Relaxed structures: P42/mnm TiO2(110) on F-43m InP(110)

4 cells of TiO2(110) on 3 of InP(110), with [001] along [001]; the film is strained by −0.5% and −3.8% in the plane and +0.3% along its normal. The learned potential PET-MAD placed the film on the substrate, for up to three pairs of terminations. DFT then relaxed up to 6 Å on each side of the interface, with the rest of the substrate held and the rest of the film rigid, and the same atoms of each slab alone.

The strained slab of P42/mnm TiO2(110) alone (96 O and 48 Ti atoms), relaxed in r2SCAN+rVV10:
144
Lattice="0 5.886 0 -12.4861 0 0 0 0 32" pbc="T T F"
O -6.247 0.956 6.521
O -0.004 0.956 6.521
O -6.247 3.899 6.521
O -0.004 3.899 6.521
Ti -6.248 2.428 7.587
Ti -0.005 2.428 7.587
Ti -6.248 5.371 7.587
Ti -0.005 5.371 7.587
O -10.546 2.428 7.696
O -8.193 2.428 7.696
O -4.302 2.428 7.696
O -1.95 2.428 7.696
O -10.546 5.371 7.696
O -8.193 5.371 7.696
O -4.302 5.371 7.696
O -1.95 5.371 7.696
Ti -9.369 0.956 8.057
Ti -3.126 0.956 8.057
Ti -9.369 3.899 8.057
Ti -3.126 3.899 8.057
O -6.248 0.956 9.106
O -0.005 0.956 9.106
O -6.248 3.899 9.106
O -0.005 3.899 9.106
O -9.37 0.957 9.843
O -3.127 0.957 9.843
O -9.37 3.9 9.843
O -3.127 3.9 9.843
Ti -6.247 0.957 10.95
Ti -0.004 0.957 10.95
Ti -6.247 3.9 10.95
Ti -0.004 3.9 10.95
O -11.245 2.428 11.086
O -7.494 2.428 11.086
O -5.002 2.428 11.086
O -1.251 2.428 11.086
O -11.245 5.371 11.086
O -7.494 5.371 11.086
O -5.002 5.371 11.086
O -1.251 5.371 11.086
Ti -9.369 2.431 11.223
Ti -3.126 2.431 11.223
Ti -9.369 5.374 11.223
Ti -3.126 5.374 11.223
O -9.37 0.958 12.4
O -3.127 0.958 12.4
O -9.37 3.901 12.4
O -3.127 3.901 12.4
O -6.247 0.958 13.088
O -0.004 0.958 13.088
O -6.247 3.901 13.088
O -0.004 3.901 13.088
Ti -9.368 0.957 14.372
Ti -3.125 0.957 14.372
O -10.592 2.426 14.373
O -8.146 2.433 14.368
Ti -6.246 2.43 14.372
O -4.349 2.426 14.373
O -1.903 2.433 14.368
Ti -0.003 2.43 14.372
Ti -9.368 3.9 14.372
Ti -3.125 3.9 14.372
O -10.592 5.369 14.373
O -8.146 5.375 14.368
Ti -6.246 5.373 14.372
O -4.349 5.369 14.373
O -1.903 5.375 14.368
Ti -0.003 5.373 14.372
O -6.249 0.958 15.655
O -0.005 0.958 15.655
O -6.249 3.901 15.655
O -0.005 3.901 15.655
O -9.368 0.958 16.343
O -3.125 0.958 16.343
O -9.368 3.901 16.343
O -3.125 3.901 16.343
Ti -6.247 0.957 17.627
Ti -0.004 0.957 17.627
O -11.268 2.433 17.623
Ti -9.368 2.43 17.627
O -7.47 2.426 17.628
O -5.025 2.433 17.623
Ti -3.125 2.43 17.627
O -1.227 2.426 17.628
Ti -6.247 3.9 17.627
Ti -0.004 3.9 17.627
O -11.268 5.375 17.623
Ti -9.368 5.373 17.627
O -7.47 5.369 17.628
O -5.025 5.375 17.623
Ti -3.125 5.373 17.627
O -1.227 5.369 17.628
O -9.37 0.958 18.91
O -3.127 0.958 18.91
O -9.37 3.901 18.91
O -3.127 3.901 18.91
O -6.247 0.958 19.598
O -0.004 0.958 19.598
O -6.247 3.901 19.598
O -0.004 3.901 19.598
Ti -12.483 2.431 20.766
Ti -6.24 2.431 20.766
Ti -12.483 5.374 20.766
Ti -6.24 5.374 20.766
O -10.615 2.426 20.926
O -8.121 2.426 20.924
O -4.372 2.426 20.926
O -1.878 2.426 20.924
O -10.615 5.369 20.926
O -8.121 5.369 20.924
O -4.372 5.369 20.926
O -1.878 5.369 20.924
Ti -9.363 0.956 21.06
Ti -3.119 0.956 21.06
Ti -9.363 3.899 21.06
Ti -3.119 3.899 21.06
O -6.248 0.958 22.144
O -0.005 0.958 22.144
O -6.248 3.901 22.144
O -0.005 3.901 22.144
O -9.371 0.954 22.901
O -3.128 0.954 22.901
O -9.371 3.897 22.901
O -3.128 3.897 22.901
Ti -6.247 0.959 23.923
Ti -0.004 0.959 23.923
Ti -6.247 3.902 23.923
Ti -0.004 3.902 23.923
O -11.311 2.43 24.291
O -7.427 2.429 24.283
O -5.067 2.43 24.291
O -1.184 2.429 24.283
O -11.311 5.373 24.291
O -7.427 5.372 24.283
O -5.067 5.373 24.291
O -1.184 5.372 24.283
Ti -9.369 2.443 24.415
Ti -3.126 2.443 24.415
Ti -9.369 5.386 24.415
Ti -3.126 5.386 24.415
O -9.366 0.964 25.482
O -3.123 0.964 25.482
O -9.366 3.907 25.482
O -3.123 3.907 25.482
